Relaxed point defects in CaSb3S3Br5 (Pm)

Each is one defect in a periodic cell, named by the atoms that it adds and removes. Nearby atoms may have rearranged, and its site needn't be the most stable one. Unless it was free, the lattice is the bulk crystal's, which may come from another functional.

Sb in place of one Br atom (Br19Ca4S12Sb13, charge +2), relaxed in r2SCAN+rVV10:
48
Lattice="8.2879 -8.0021 0.0791 -8.2879 -8.0021 -0.0791 -0.0104 -8.0021 -9.9393" pbc="T T T"
Br -1.507 -20.036 -9.471
Br -1.514 -11.936 -9.462
Br -1.669 -16.017 -9.417
Br 6.786 -16.008 -9.438
Ca -6.961 -16.001 -8.501
Br 3.682 -18.03 -8.27
Br 3.687 -13.964 -8.27
Ca 1.392 -20.116 -8.201
Br -4.411 -18.025 -8.221
Ca 1.338 -16.002 -8.183
Br -4.398 -13.969 -8.229
Ca 1.382 -11.885 -8.204
Br -0.052 -13.947 -6.76
Br -0.046 -18.058 -6.75
Br -0.009 -6.074 -6.66
Br 0.002 -9.916 -6.646
Sb -3.111 -11.975 -6.361
Sb -3.046 -16.019 -6.328
Sb 5.087 -16.012 -6.251
Sb 5.172 -12.052 -6.28
S -5.466 -12.009 -5.563
S 2.741 -16.004 -5.473
S 2.817 -12.004 -5.482
S 2.886 -7.996 -5.512
S -2.713 -13.958 -4.692
S 5.415 -14.073 -4.556
S 5.565 -10.06 -4.607
S -2.87 -9.936 -4.637
Sb -5.062 -13.994 -3.865
Sb -5.247 -10.005 -3.763
Sb 3.213 -10.027 -3.783
Sb 3.035 -14.017 -3.681
Br 0.091 -15.994 -3.339
Br -0.079 -11.811 -3.285
Br -0.082 -4.213 -3.283
Sb 1.035 -7.976 -2.327
Br -4.064 -11.972 -2.051
Br 4.213 -12.018 -1.975
Br -4.181 -8.001 -2.007
Br 4.388 -8.003 -2.017
Sb -0.708 -14.002 -1.456
Sb -1.178 -9.988 -1.42
Sb -1.174 -6.052 -1.431
Sb -0.711 -2.028 -1.44
S 1.153 -9.806 -0.654
S 1.15 -6.181 -0.627
S 1.433 -13.926 -0.493
S 1.436 -2.075 -0.494

Sb in place of one Br atom (Br19Ca4S12Sb13, charge +4), loosely relaxed in r2SCAN+rVV10:
48
Lattice="8.2879 -8.0021 0.0791 -8.2879 -8.0021 -0.0791 -0.0104 -8.0021 -9.9393" pbc="T T T"
Br -1.539 -12.006 -9.618
Br 6.711 -16.147 -9.528
Br -1.478 -19.658 -9.405
Sb -1.387 -17.055 -8.604
Ca 1.427 -20.158 -8.366
Ca 2.105 -15.813 -8.425
Ca 1.231 -11.889 -8.434
Ca 1.197 -8.087 -8.381
Br 3.733 -18.219 -8.33
Br -4.35 -13.981 -8.186
Br 4.301 -13.964 -8.138
Br 3.661 -10.095 -7.961
Br -0.301 -14.491 -7.361
Br -0.09 -5.997 -6.769
Br 0.146 -17.956 -6.66
Br -0.083 -10.08 -6.676
Sb -3.18 -12.127 -6.368
Sb 5.386 -15.733 -6.151
Sb 5.133 -11.935 -6.063
Sb -3.285 -15.985 -6.04
S 2.964 -15.986 -5.513
S -5.507 -11.942 -5.469
S 2.738 -12.152 -5.412
S 2.65 -7.887 -5.351
S -2.811 -10.001 -4.65
S -2.869 -13.982 -4.505
S 5.51 -13.933 -4.358
S 5.322 -9.985 -4.335
Sb -5.151 -9.982 -3.752
Sb 3.078 -13.967 -3.674
Sb 2.918 -10.005 -3.575
Br -0.063 -8.052 -3.577
Sb 3.019 -5.961 -3.578
Br 0.014 -15.827 -3.439
Br 0.053 -12.042 -3.421
Br 0.06 -4.278 -3.283
Sb -1.572 -10.025 -2.35
Br -3.924 -11.91 -1.978
Br 3.97 -11.917 -1.865
Br 3.951 -8.131 -1.83
Br -3.541 -8.197 -1.647
Sb -0.668 -14.116 -1.502
Sb -0.72 -2.131 -1.473
Sb -0.349 -6.254 -1.273
S 1.448 -1.981 -0.578
S 1.446 -14.082 -0.49
S 1.807 -5.769 -0.498
S 0.286 -8.86 -0.388

Sb in place of one Br atom (Br19Ca4S12Sb13, charge -2), loosely relaxed in r2SCAN+rVV10:
48
Lattice="8.2879 -8.0021 0.0791 -8.2879 -8.0021 -0.0791 -0.0104 -8.0021 -9.9393" pbc="T T T"
Br -1.476 -16.003 -9.551
Br -1.508 -20.142 -9.401
Br 6.766 -15.999 -9.365
Br -1.51 -11.846 -9.399
Ca 1.362 -19.965 -8.458
Ca -6.873 -16 -8.474
Ca 1.428 -16.002 -8.48
Ca 1.366 -12.033 -8.47
Br -4.472 -18.031 -8.231
Br -4.471 -13.979 -8.226
Br 3.787 -17.985 -8.101
Br 3.791 -14.005 -8.113
Br 0.046 -17.97 -6.804
Br 0.051 -14.027 -6.816
Br 0.076 -10.011 -6.779
Br 0.072 -5.986 -6.777
Sb -3.221 -12.128 -6.204
Sb -2.992 -16.002 -6.106
Sb 5.071 -11.904 -6.144
Sb -2.942 -8.016 -6.029
S -5.564 -12.042 -5.467
S 2.913 -16.005 -5.371
S 2.731 -11.977 -5.399
S 2.865 -8.01 -5.407
S -2.881 -14.042 -4.496
S -2.866 -10.121 -4.505
S 5.428 -13.899 -4.433
S 5.414 -9.977 -4.425
Sb -5.255 -10.06 -3.672
Sb 0.059 -7.978 -3.749
Sb 3.035 -13.987 -3.612
Sb 2.872 -9.922 -3.559
Sb 2.819 -6.144 -3.543
Br 0.046 -15.996 -3.35
Br 0.024 -12.067 -3.39
Br 0.01 -3.928 -3.387
Br -4.113 -11.997 -1.958
Br -4.073 -8 -1.989
Br 4.18 -11.992 -1.889
Br 4.178 -8.009 -1.892
Sb -0.713 -9.847 -1.68
Sb -0.737 -6.144 -1.673
Sb -0.774 -13.952 -1.377
Sb -0.783 -2.041 -1.382
S 1.426 -9.985 -0.612
S 1.416 -6.015 -0.624
S 1.419 -14.01 -0.521
S 1.411 -1.982 -0.527

Sb in place of one Br atom (Br19Ca4S12Sb13, charge -4), loosely relaxed in r2SCAN+rVV10:
48
Lattice="8.2879 -8.0021 0.0791 -8.2879 -8.0021 -0.0791 -0.0104 -8.0021 -9.9393" pbc="T T T"
Br -1.583 -19.993 -9.463
Br 6.704 -16.014 -9.382
Br -1.614 -15.922 -9.342
Br -1.612 -12.085 -9.342
Ca 1.457 -20.028 -8.46
Ca -6.833 -15.981 -8.538
Br -4.777 -14.004 -8.549
Ca 1.488 -16.053 -8.384
Ca 1.49 -11.955 -8.383
Br -4.546 -18.015 -8.3
Br 3.76 -14.005 -8.309
Br 3.742 -17.993 -8.22
Br 0.086 -18.114 -6.788
Br 0.086 -9.895 -6.788
Br -0.011 -6 -6.836
Sb -2.281 -15.426 -6.315
Sb -2.284 -12.586 -6.313
Sb -3.135 -8.039 -6.183
Sb 0.194 -14.003 -6.102
Sb 5.154 -11.969 -6.104
S 2.754 -16.003 -5.552
S -5.39 -12.108 -5.581
S 2.755 -12.003 -5.551
S 2.898 -7.898 -5.503
S 5.329 -14.004 -4.486
S -2.833 -9.825 -4.526
S 5.457 -10.182 -4.448
S -2.736 -14.006 -4.245
Sb -5.294 -14.005 -4.008
Sb -5.183 -10.189 -3.878
Sb 3.109 -9.815 -3.799
Sb 2.847 -14.004 -3.724
Br -0.037 -7.944 -3.291
Br -0.037 -4.059 -3.289
Br -0.105 -16.204 -3.245
Br -0.104 -11.804 -3.243
Br -4.107 -11.815 -1.958
Br -4.299 -7.891 -1.972
Br 3.991 -12.113 -1.893
Br 4.182 -8.19 -1.878
Sb -1.014 -14.003 -1.389
Sb -0.874 -9.952 -1.446
Sb -0.878 -6.002 -1.355
Sb -0.872 -2.048 -1.445
S 1.183 -14.003 -0.68
S 1.276 -9.95 -0.509
S 1.285 -6.001 -0.45
S 1.278 -2.055 -0.507

Sb in place of one Br atom (Br19Ca4S12Sb13, charge +3, atomic moments summing to 0.5 μB), loosely relaxed in r2SCAN+rVV10:
48
Lattice="8.2879 -8.0021 0.0791 -8.2879 -8.0021 -0.0791 -0.0104 -8.0021 -9.9393" pbc="T T T"
Br -1.516 -19.94 -9.521
Br 6.776 -16.011 -9.475
Br -1.518 -12.055 -9.522
Br -1.662 -16.008 -9.432
Ca -6.952 -16.004 -8.501
Ca 1.403 -20.105 -8.23
Br -4.422 -18.009 -8.227
Br 3.73 -18.044 -8.229
Br -4.417 -13.991 -8.231
Br 3.736 -13.958 -8.226
Ca 1.402 -11.898 -8.227
Ca 1.282 -16.005 -8.096
Br -0.06 -18.089 -6.7
Br -0.063 -13.918 -6.706
Br -0.041 -9.946 -6.709
Br -0.05 -6.051 -6.72
Sb -3.12 -16.014 -6.368
Sb -3.067 -11.955 -6.359
Sb 5.104 -16.01 -6.265
Sb 5.221 -12.057 -6.273
S -5.464 -11.975 -5.608
S 2.757 -16.005 -5.477
S 2.823 -12.037 -5.527
S 2.816 -7.995 -5.526
S -2.764 -13.966 -4.683
S 5.423 -14.067 -4.558
S 5.524 -10.042 -4.596
S -2.859 -9.943 -4.638
Sb -5.128 -13.879 -3.977
Sb 3.159 -10.135 -3.892
Sb -5.238 -9.974 -3.752
Sb 3.041 -14.043 -3.675
Br 0.06 -15.999 -3.359
Br -0.055 -11.814 -3.289
Br -0.051 -4.201 -3.29
Br -4.088 -11.969 -2.073
Sb 1.405 -7.991 -2.131
Br 4.19 -12.024 -1.998
Br -4.186 -8.005 -2.017
Br 4.144 -8.007 -1.797
Sb -0.704 -14.017 -1.483
Sb -0.701 -1.995 -1.479
Sb -1.132 -10.024 -1.428
Sb -1.126 -5.991 -1.432
S 1.184 -9.856 -0.552
S 1.424 -13.933 -0.511
S 1.184 -6.141 -0.537
S 1.43 -2.071 -0.513

Sb in place of one Br atom (Br19Ca4S12Sb13, charge +1, atomic moments summing to 0.5 μB), loosely relaxed in r2SCAN+rVV10:
48
Lattice="8.2879 -8.0021 0.0791 -8.2879 -8.0021 -0.0791 -0.0104 -8.0021 -9.9393" pbc="T T T"
Br -1.681 -16.01 -9.49
Br -1.49 -20.152 -9.402
Br 6.798 -16.004 -9.389
Br -1.494 -11.847 -9.401
Ca -6.91 -16.004 -8.465
Ca 1.34 -20.092 -8.262
Ca 1.34 -11.915 -8.265
Br -4.402 -18.04 -8.228
Br 3.671 -18.012 -8.238
Ca 1.267 -16.004 -8.244
Br -4.401 -13.968 -8.229
Br 3.677 -13.994 -8.237
Br -0.067 -18.051 -6.745
Br -0.069 -13.955 -6.748
Br 0.055 -9.918 -6.616
Br 0.052 -6.083 -6.616
Sb -3.123 -11.979 -6.35
Sb -3.028 -16.011 -6.329
Sb 5.059 -16.006 -6.257
Sb 5.165 -12.029 -6.269
S -5.475 -12.001 -5.559
S 2.725 -16.004 -5.465
S 2.812 -12.01 -5.481
S 2.899 -8.001 -5.516
S -2.747 -13.965 -4.677
S 5.422 -14.064 -4.561
S 5.545 -10.045 -4.593
S -2.864 -9.945 -4.64
Sb -5.114 -14.001 -3.842
Sb -5.239 -10.003 -3.751
Sb 3.176 -10.014 -3.767
Sb 3.046 -14.009 -3.672
Br 0.093 -16.003 -3.333
Br -0.024 -11.899 -3.304
Br -0.026 -4.11 -3.298
Sb 0.859 -7.997 -2.435
Br -4.076 -11.992 -2.048
Br 4.208 -12.006 -1.971
Br -4.156 -8.003 -2.029
Br 4.345 -8.005 -2.013
Sb -1.092 -9.978 -1.544
Sb -1.095 -6.034 -1.528
Sb -0.714 -13.99 -1.402
Sb -0.712 -2.019 -1.402
S 1.191 -9.814 -0.622
S 1.188 -6.18 -0.608
S 1.453 -13.962 -0.486
S 1.456 -2.04 -0.488

Sb in place of one Br atom (Br19Ca4S12Sb13, charge -1, atomic moments summing to 0.5 μB), loosely relaxed in r2SCAN+rVV10:
48
Lattice="8.2879 -8.0021 0.0791 -8.2879 -8.0021 -0.0791 -0.0104 -8.0021 -9.9393" pbc="T T T"
Br -1.545 -15.999 -9.541
Br -1.534 -20.172 -9.377
Br -1.531 -11.822 -9.377
Br 6.784 -16 -9.343
Ca 1.283 -16 -8.484
Ca 1.302 -19.982 -8.416
Ca -6.892 -16 -8.424
Ca 1.306 -12.018 -8.417
Br -4.428 -18.043 -8.203
Br -4.428 -13.962 -8.206
Br 3.732 -17.983 -8.135
Br 3.736 -14.016 -8.134
Br -0.018 -17.992 -6.759
Br -0.018 -14.006 -6.763
Br 0.065 -9.987 -6.692
Br 0.061 -6.01 -6.691
Sb -3.165 -12.064 -6.261
Sb -3.005 -16.01 -6.194
Sb 5.079 -16.015 -6.196
Sb 5.124 -11.961 -6.186
S -5.508 -12.015 -5.489
S 2.751 -16.008 -5.399
S 2.781 -12.001 -5.412
S 2.892 -8.005 -5.441
S -2.823 -14.012 -4.557
S -2.862 -9.994 -4.595
S 5.426 -14.023 -4.518
S 5.466 -10.004 -4.48
Sb -5.23 -10.031 -3.69
Sb 3.055 -14.009 -3.621
Sb 3.026 -9.981 -3.621
Sb 3.017 -6.059 -3.618
Sb 0.202 -7.999 -3.511
Br 0.03 -12.052 -3.363
Br 0.032 -3.944 -3.362
Br 0.065 -15.997 -3.321
Br -4.072 -12.011 -2.003
Br -4.087 -8.003 -1.994
Br 4.215 -11.988 -1.928
Br 4.246 -8.004 -1.926
Sb -0.768 -9.909 -1.625
Sb -0.768 -6.088 -1.628
Sb -0.746 -13.966 -1.363
Sb -0.746 -2.028 -1.364
S 1.376 -10.002 -0.575
S 1.374 -5.994 -0.575
S 1.437 -14.008 -0.478
S 1.437 -1.987 -0.48

Sb in place of one Br atom (Br19Ca4S12Sb13, charge -3, atomic moments summing to 0.5 μB), loosely relaxed in r2SCAN+rVV10:
48
Lattice="8.2879 -8.0021 0.0791 -8.2879 -8.0021 -0.0791 -0.0104 -8.0021 -9.9393" pbc="T T T"
Br -1.589 -20.019 -9.448
Br -1.579 -15.968 -9.386
Br 6.697 -15.99 -9.368
Br -1.578 -12.039 -9.388
Ca -6.833 -15.975 -8.466
Br -4.71 -14.005 -8.5
Ca 1.456 -20.036 -8.386
Ca 1.529 -16.08 -8.438
Ca 1.529 -11.926 -8.438
Br -4.513 -18.013 -8.294
Br 3.739 -14.005 -8.286
Br 3.774 -17.995 -8.215
Br 0.055 -18.052 -6.793
Br 0.054 -9.955 -6.795
Br -0.024 -6.002 -6.776
Sb -2.377 -15.493 -6.284
Sb 0.033 -14.001 -6.282
Sb -2.38 -12.513 -6.285
Sb -3.181 -8.063 -6.21
Sb 5.106 -11.943 -6.133
S -5.44 -12.093 -5.597
S 2.736 -15.998 -5.517
S 2.736 -12.008 -5.516
S 2.848 -7.914 -5.52
S 5.374 -14.004 -4.496
S 5.436 -10.146 -4.471
S -2.853 -9.862 -4.549
S -2.813 -14.003 -4.288
Sb -5.377 -14.006 -4.024
Sb -5.211 -10.193 -3.886
Sb 3.08 -9.811 -3.807
Sb 3.024 -14.004 -3.595
Br -0.065 -16.127 -3.265
Br -0.063 -11.882 -3.263
Br -0.047 -7.98 -3.282
Br -0.047 -4.024 -3.28
Br -4.117 -11.853 -1.99
Br -4.222 -7.893 -1.952
Br 4.064 -12.112 -1.874
Br 4.174 -8.152 -1.91
Sb -0.948 -14.005 -1.362
Sb -0.842 -9.996 -1.441
Sb -0.872 -6.003 -1.369
Sb -0.844 -2.005 -1.44
S 1.236 -14.003 -0.59
S 1.31 -10.007 -0.515
S 1.291 -6.001 -0.461
S 1.309 -1.997 -0.516

Sb in place of one S atom (Br20Ca4S11Sb13, charge -1), loosely relaxed in r2SCAN+rVV10:
48
Lattice="8.2879 -8.0021 0.0791 -8.2879 -8.0021 -0.0791 -0.0104 -8.0021 -9.9393" pbc="T T T"
Br -1.525 -20.049 -9.462
Br -1.576 -16.009 -9.506
Br -1.578 -11.997 -9.506
Br 6.766 -15.963 -9.385
Ca -6.881 -16.017 -8.387
Ca 1.349 -16.011 -8.381
Ca 1.35 -11.997 -8.383
Ca 1.405 -19.994 -8.308
Br -4.559 -18.17 -8.3
Br 3.73 -17.841 -8.219
Br -4.429 -14.003 -8.222
Br 3.802 -14.006 -8.199
Br 0 -14.002 -6.751
Br -0.009 -18.001 -6.718
Br -0.009 -10.008 -6.72
Br 0.03 -6.003 -6.698
Sb -3.025 -16.023 -6.267
Sb -3.026 -11.996 -6.268
Sb 5.109 -16.028 -6.24
Sb 5.111 -11.993 -6.239
S -5.44 -12.008 -5.577
S 2.776 -15.977 -5.467
S 2.776 -12.036 -5.47
S 2.848 -8.005 -5.5
S -2.849 -9.97 -4.605
S 5.44 -14.008 -4.546
S 5.439 -10.044 -4.527
Sb -2.581 -14.007 -4.297
Sb 2.916 -6.01 -3.764
Sb 3.078 -14.011 -3.696
Sb -5.221 -10.044 -3.74
Sb 3.067 -9.98 -3.664
Br 0.157 -16.045 -3.293
Br 0.158 -11.963 -3.293
Br -0.012 -8.043 -3.331
Br -0.01 -3.964 -3.335
Br 4.185 -11.978 -1.955
Br -4.159 -11.9 -1.974
Br -4.103 -8.027 -2.034
Br 4.126 -8.109 -1.897
Sb -0.646 -14.003 -1.359
Sb -0.783 -10.002 -1.44
Sb -0.774 -6.001 -1.445
Sb -0.783 -2.006 -1.442
S 1.351 -10.006 -0.484
S 1.36 -6.003 -0.494
S 1.351 -1.997 -0.486
S 1.5 -14.004 -0.418

Sb in place of one Ca atom (Br20Ca3S12Sb13, charge +1), loosely relaxed in r2SCAN+rVV10:
48
Lattice="8.2879 -8.0021 0.0791 -8.2879 -8.0021 -0.0791 -0.0104 -8.0021 -9.9393" pbc="T T T"
Br -1.507 -20.034 -9.476
Br -1.53 -16.004 -9.452
Br -1.506 -11.974 -9.477
Br 6.756 -16.001 -9.307
Sb 1.067 -8.002 -8.618
Ca 1.388 -19.993 -8.286
Ca 1.366 -16.004 -8.288
Ca 1.389 -12.015 -8.286
Br -4.44 -18.055 -8.208
Br -4.439 -13.951 -8.207
Br 3.857 -18.007 -8.103
Br 3.856 -14.003 -8.104
Br -0.019 -18.021 -6.692
Br -0.02 -13.987 -6.692
Br -0.031 -9.952 -6.738
Br -0.033 -6.05 -6.737
Sb -3.17 -16.004 -6.275
Sb -3.154 -12.014 -6.265
Sb 5.132 -11.989 -6.187
Sb -3.125 -8 -6.204
S -5.501 -12.017 -5.49
S 2.802 -16.004 -5.413
S 2.787 -11.988 -5.41
S 2.792 -8.001 -5.385
S -2.838 -14.016 -4.578
S -2.822 -10.013 -4.554
S 5.462 -13.989 -4.474
S 5.452 -9.99 -4.499
Sb -5.188 -10.01 -3.716
Sb 3.095 -13.999 -3.634
Sb 3.097 -9.996 -3.615
Sb 3.094 -6.006 -3.615
Br 0.012 -16.005 -3.314
Br 0.06 -12.094 -3.274
Br 0.064 -8.003 -3.293
Br 0.059 -3.909 -3.273
Br -4.078 -11.987 -1.969
Br -4.085 -8.003 -1.988
Br 4.209 -12.021 -1.89
Br 4.261 -7.999 -1.872
Sb -0.826 -13.959 -1.506
Sb -0.827 -2.043 -1.505
Sb -0.723 -9.977 -1.362
Sb -0.726 -6.029 -1.364
S 1.34 -14.078 -0.442
S 1.427 -10.007 -0.439
S 1.424 -5.996 -0.44
S 1.341 -1.926 -0.443
